Relaxed structures: P63mc CdBr2(0001) [4H polytype] on P4/mmm K2PtCl4(100)

4 cells of CdBr2(0001) on 2 of K2PtCl4(100), with [1-100] along [010]; the film is strained by +1.5% and +0.9% in the plane and −1.0% along its normal. The learned potential PET-MAD placed the film on the substrate, for up to three pairs of terminations. DFT then relaxed up to 6 Å on each side of the interface, with the rest of the substrate held and the rest of the film rigid, and the same atoms of each slab alone.

The interface (32 Br, 16 Cd, 24 Cl, 12 K and 6 Pt atoms), relaxed in r2SCAN+rVV10:
90
Lattice="0 6.9727 0 -8.0975 0 0 0 0 57.6" pbc="T T F"
K -2.027 0.005 6.733
Cl -8.064 1.655 8.142
Cl -4.083 1.661 8.143
Cl -8.076 5.313 8.142
Cl -4.088 5.319 8.139
Pt -4.07 0.003 9.768
K -6.074 3.49 9.764
K -2.028 3.489 9.82
Pt -8.074 6.971 9.768
Cl -8.085 1.639 11.408
Cl -4.059 1.641 11.408
Cl -8.088 5.33 11.41
Cl -4.06 5.334 11.408
K -6.073 0 13.227
K -2.024 0 13.227
Cl -4.049 1.636 15.078
Cl 0 1.636 15.078
Cl -4.049 5.336 15.078
Cl 0 5.336 15.078
Pt -4.049 0 16.714
Pt 0 0 16.714
K -6.073 3.486 16.714
K -2.024 3.486 16.714
Cl -4.049 1.636 18.35
Cl 0 1.636 18.35
Cl -4.049 5.336 18.35
Cl 0 5.336 18.35
K -6.073 0 20.2
K -2.024 0 20.2
Cl -8.088 5.348 22.049
Cl -4.055 5.347 22.048
Cl -8.094 1.637 22.056
Cl -4.049 1.637 22.055
K -2.021 3.491 23.632
Pt -3.988 0.002 23.692
Pt -0.054 0.002 23.694
K -6.07 3.482 23.695
Cl -3.929 1.655 25.319
Cl -0.11 1.655 25.321
Cl -3.947 5.309 25.302
Cl -0.093 5.309 25.303
K -6.068 0.013 26.55
Br -2.021 2.489 29.047
Br -6.069 2.494 29.053
Br -8.089 5.958 29.087
Br -4.05 5.958 29.087
Cd -4.03 1.33 30.591
Cd -0.012 1.33 30.591
Cd -2.021 4.773 30.617
Cd -6.07 4.822 30.656
Br -2.021 0.144 32.139
Br -6.069 0.191 32.15
Br -8.09 3.638 32.164
Br -4.049 3.638 32.164
Br -6.07 2.496 35.289
Br -2.021 2.496 35.289
Br -8.094 5.982 35.289
Br -4.045 5.982 35.289
Cd -6.069 0.172 36.839
Cd -2.021 0.172 36.839
Cd -8.094 3.658 36.839
Cd -4.045 3.658 36.839
Br -8.094 1.335 38.387
Br -4.045 1.335 38.387
Br -6.07 4.821 38.387
Br -2.021 4.821 38.387
Br -6.067 2.495 41.536
Br -2.018 2.495 41.536
Br -8.092 5.982 41.536
Br -4.043 5.982 41.536
Cd -8.091 1.333 43.083
Cd -4.043 1.333 43.083
Cd -6.067 4.82 43.083
Cd -2.018 4.82 43.083
Br -6.067 0.171 44.633
Br -2.018 0.171 44.633
Br -8.091 3.657 44.633
Br -4.043 3.657 44.633
Br -6.068 2.499 47.762
Br -2.019 2.499 47.762
Br -8.092 5.986 47.762
Br -4.044 5.986 47.762
Cd -6.066 0.175 49.3
Cd -2.018 0.175 49.3
Cd -8.091 3.662 49.3
Cd -4.042 3.662 49.3
Br -8.092 1.337 50.839
Br -4.043 1.337 50.839
Br -6.067 4.823 50.839
Br -2.019 4.823 50.839

The strained slab of P63mc CdBr2(0001) [4H polytype] alone (32 Br and 16 Cd atoms), relaxed in r2SCAN+rVV10:
48
Lattice="0 6.9727 0 -8.0975 0 0 0 0 35.84" pbc="T T F"
Br -6.076 2.494 7.035
Br -2.028 2.495 7.035
Br -4.053 5.981 7.036
Br -0.003 5.98 7.036
Cd -4.05 1.334 8.577
Cd -0.002 1.333 8.576
Cd -6.075 4.819 8.579
Cd -2.026 4.82 8.578
Br -6.076 0.17 10.115
Br -2.028 0.17 10.117
Br -4.051 3.657 10.116
Br -0.004 3.657 10.116
Br -6.071 2.504 13.256
Br -2.022 2.504 13.256
Br -8.096 5.99 13.256
Br -4.047 5.99 13.256
Cd -6.071 0.18 14.806
Cd -2.022 0.18 14.806
Cd -8.095 3.666 14.806
Cd -4.047 3.666 14.806
Br -8.095 1.343 16.353
Br -4.047 1.343 16.353
Br -6.071 4.829 16.353
Br -2.022 4.829 16.353
Br -6.069 2.503 19.503
Br -2.02 2.503 19.503
Br -8.093 5.99 19.503
Br -4.044 5.99 19.503
Cd -8.093 1.341 21.05
Cd -4.044 1.341 21.05
Cd -6.068 4.828 21.05
Cd -2.02 4.828 21.05
Br -6.068 0.179 22.599
Br -2.02 0.179 22.599
Br -8.093 3.665 22.599
Br -4.044 3.665 22.599
Br -6.069 2.507 25.729
Br -2.021 2.507 25.729
Br -8.094 5.994 25.729
Br -4.045 5.994 25.729
Cd -6.068 0.183 27.267
Cd -2.019 0.183 27.267
Cd -8.092 3.67 27.267
Cd -4.043 3.67 27.267
Br -8.093 1.345 28.805
Br -4.045 1.345 28.805
Br -6.069 4.831 28.805
Br -2.02 4.831 28.805
